Relaxed structures: GaAs0.5P0.5/In0.125Al0.1875Ga0.6875As on GaAs(001)

Each layer is strained to the substrate's lattice, and an alloy is one quasirandom cell.

A superlattice of the two layers (Al5As38Ga41In2P10), relaxed in r2SCAN:
96
Lattice="7.9917 0 0 0 7.9917 0 0 0 33.6156" pbc="T T T"
Ga 0.045 4.013 0.648
Ga 3.953 4 0.635
Ga 0.004 7.973 0.62
Ga 3.993 7.989 0.606
P 2.007 4.008 2.002
As 5.988 4.006 2.013
As 2.006 7.981 2.023
As 5.987 7.98 2.018
Ga 5.993 2 3.406
Ga 2.002 2.055 3.357
Ga 2.043 5.938 3.396
Ga 5.948 5.99 3.445
As 0.017 2.014 4.79
As 3.982 2.012 4.791
As 0.015 5.978 4.789
P 3.98 5.976 4.78
Ga 3.944 7.937 6.127
Ga 0.003 3.999 6.22
Ga 3.993 4.048 6.174
Ga 0.056 7.989 6.176
P 2.012 4.009 7.51
P 5.98 4.011 7.508
P 2.015 7.977 7.513
As 5.981 7.978 7.509
Ga 2.048 2.001 8.805
Ga 5.942 2.052 8.846
Ga 2.002 5.989 8.845
Ga 5.992 5.942 8.889
As 0.013 2.013 10.188
P 3.98 2.015 10.182
P 0.016 5.976 10.182
P 3.982 5.977 10.18
Ga 3.942 3.999 11.521
Ga 0.003 7.936 11.519
Ga 3.992 7.99 11.465
Ga 0.056 4.05 11.573
P 2.017 4.013 12.922
As 5.977 4.012 12.904
As 2.017 7.977 12.902
As 5.973 7.974 12.897
Ga 2.003 2.039 14.25
Ga 5.989 1.996 14.279
Ga 2.059 5.956 14.303
Ga 5.929 5.994 14.336
As 0.007 1.996 15.668
As 3.989 2.002 15.686
As 0.007 5.996 15.659
P 3.984 5.988 15.702
Ga 0.001 4.003 17.057
Ga 3.992 4.037 17.067
Ga 0.012 7.985 17.081
Ga 3.982 7.95 17.062
As 1.98 4.005 18.479
As 6.007 4.013 18.461
As 2 7.981 18.515
As 5.989 7.974 18.479
Al 1.982 2.015 19.895
Ga 6.001 2.01 19.858
Al 1.976 5.975 19.919
Ga 6.011 5.98 19.912
As 4.011 2.087 21.244
As 7.965 1.996 21.32
As 3.996 5.902 21.284
As 7.985 5.996 21.372
In 4.017 0.014 22.782
Ga 7.956 0.019 22.781
Ga 4.026 3.977 22.77
Ga 7.967 3.977 22.773
As 2.002 3.899 24.144
As 1.895 0.1 24.239
As 5.997 3.993 24.246
As 6.081 7.989 24.337
Al 1.98 2.022 25.697
Ga 6.012 2.016 25.712
In 1.984 5.97 25.699
Ga 6.015 5.971 25.716
As 0.002 2.023 27.148
As 3.995 2.002 27.111
As 4.09 5.992 27.203
As 7.903 5.978 27.238
Ga 4.022 0.024 28.573
Ga 7.969 0.024 28.582
Ga 4.019 3.974 28.578
Ga 7.974 3.978 28.612
As 2.001 0.007 29.97
As 5.994 0.026 30.029
As 2.007 3.99 29.985
As 5.988 3.971 30.028
Al 1.995 1.995 31.401
Al 2.005 5.998 31.38
Ga 5.99 5.988 31.413
Ga 5.997 2.004 31.467
As 3.975 2.002 32.835
As 0.015 5.987 32.808
As 3.984 5.991 32.816
As 0.021 2.003 32.851
